Relaxed point defects in InAl2As3 (Cc)

Each is one defect in a periodic cell, named by the atoms that it adds and removes. Nearby atoms may have rearranged, and its site needn't be the most stable one. Unless it was free, the lattice is the bulk crystal's, which may come from another functional.

Ni in place of one In atom (Al16As24In7Ni, charge -3), relaxed in r2SCAN+rVV10:
48
Lattice="-5.8972 6.152 6.688 -5.8972 -6.152 6.688 8.29 6.152 6.6902" pbc="T T T"
As 0.059 1.187 2.28
In -1.112 -0.911 3.299
Al -1.133 3.032 3.317
As -4.833 1.027 5.82
As -1.113 3.235 5.812
As -4.788 -3.174 5.901
As -1.139 -1.158 5.947
As 2.437 5.018 5.959
As -4.832 5.31 6.084
Al -5.85 -1.105 6.646
Al -5.828 3.156 6.65
Al -2.463 -3.112 6.655
In -2.343 1.065 6.681
Al 1.182 3.05 6.717
Al -2.474 5.138 6.657
Al 4.794 5.245 6.674
As -2.287 -3.215 9.15
As -6.015 -1.018 9.131
As -5.852 2.98 9.148
As -2.467 5.163 9.146
As 1.278 2.935 9.181
As 4.655 5.134 9.154
As -2.3 1.161 9.314
As 1.246 7.307 9.302
In -3.542 -1.06 10.017
Al -7.083 1.034 10.02
Al -3.559 3.138 10.035
In 0.012 5.086 10.033
Al -3.645 7.19 9.999
Al 3.591 7.174 10.046
Al 3.579 3.131 10.149
Al 0.017 1.03 10.158
As -7.192 1.015 12.491
As -3.444 3.225 12.513
As -3.639 7.175 12.487
As 0.1 9.393 12.513
As 0.187 1.029 12.593
As 0.069 5.004 12.652
In -4.716 1.071 13.363
Ni 2.386 1.103 13.358
Al -1.102 2.951 13.361
Al -4.722 5.143 13.407
In -1.14 7.229 13.377
As -1.076 2.958 15.85
As -4.784 5.169 15.865
As -1.128 7.295 15.994
Al -5.885 3.144 16.733
In -2.313 5.078 16.875

Ni in place of one In atom (Al16As24In7Ni, charge -2, atomic moments summing to 0.9 μB), loosely relaxed in r2SCAN+rVV10:
48
Lattice="-5.8972 6.152 6.688 -5.8972 -6.152 6.688 8.29 6.152 6.6902" pbc="T T T"
As 0.072 1.168 2.281
In -1.107 -0.955 3.262
As -4.815 1.005 5.818
As -1.099 3.199 5.78
As -4.757 -3.153 5.917
As -1.122 -1.158 5.905
As 2.435 4.997 5.955
As -4.788 5.224 6.075
Al -2.42 -3.119 6.644
Al -2.427 5.114 6.642
Al -5.853 -1.094 6.654
In -2.326 1.046 6.682
Al 1.191 3.023 6.7
Al -5.839 3.101 6.657
Al 4.777 5.19 6.686
As -2.26 -3.216 9.133
As -5.996 -1.016 9.129
As -5.828 2.952 9.145
As -2.437 5.136 9.127
As 1.283 2.916 9.174
As 4.653 5.117 9.166
As -2.28 1.14 9.315
As 1.256 7.29 9.298
Al -7.027 -3.106 9.973
In -3.524 -1.076 10.018
Al -7.076 1.022 10.019
Al -3.534 3.12 10.032
In 0.031 5.072 10.032
Al -3.596 7.175 9.956
Al 3.593 7.161 10.048
Al 3.578 3.103 10.139
Al 0.031 1.013 10.153
As -7.175 1.001 12.482
As -3.44 3.208 12.507
As -3.636 7.158 12.45
As 0.104 9.369 12.509
As 0.13 1.007 12.613
As 0.077 4.992 12.648
Ni 2.394 1.061 13.306
In -4.702 1.054 13.361
Al -1.117 2.967 13.373
Al -4.71 5.132 13.384
In -1.147 7.209 13.356
As -1.084 2.956 15.864
As -4.783 5.156 15.852
As -1.118 7.286 15.979
Al -5.868 3.126 16.73
In -2.32 5.089 16.844

Ni in place of one In atom (Al16As24In7Ni, atomic moments summing to 2.1 μB), loosely relaxed in r2SCAN+rVV10:
48
Lattice="-5.8972 6.152 6.688 -5.8972 -6.152 6.688 8.29 6.152 6.6902" pbc="T T T"
As 0.059 1.151 2.384
In -1.137 -1.033 3.279
As -4.803 1.008 5.821
As -1.117 3.223 5.782
As -4.774 -3.169 5.894
As -1.14 -1.175 5.911
As 2.455 5.019 5.947
As -4.801 5.235 6.04
Al -5.877 -1.069 6.671
In -2.309 1.05 6.68
Al -5.87 3.081 6.678
Al 1.196 3.051 6.684
Al 4.792 5.146 6.714
Al -2.404 5.161 6.659
As -2.266 -3.213 9.138
As -5.977 -1.009 9.131
As -5.803 2.942 9.147
As -2.439 5.131 9.127
As 1.277 2.936 9.153
As 4.642 5.116 9.187
As -2.264 1.137 9.313
As 1.255 7.289 9.299
Al -7.054 -3.049 9.987
In -3.506 -1.065 10.016
Al -7.067 1.02 10.003
Al -3.509 3.109 10.034
In 0.033 5.082 10.021
Al -3.545 7.167 9.975
Al 0.058 1.017 10.085
Al 3.559 3.074 10.088
Al 3.581 7.163 10.055
As -7.154 1.004 12.465
As -3.418 3.191 12.504
As -3.668 7.16 12.454
As 0.101 9.354 12.504
As 0.12 1.008 12.577
As 0.073 5.012 12.637
In -1.172 7.209 13.336
In -4.685 1.057 13.372
Ni 2.355 1.056 13.411
Al -8.299 2.992 13.352
Al -1.104 3.014 13.401
Al -4.704 5.109 13.37
As -4.791 5.139 15.836
As -1.094 2.96 15.884
As -1.106 7.287 15.957
Al -5.869 3.116 16.724
In -2.334 5.122 16.777
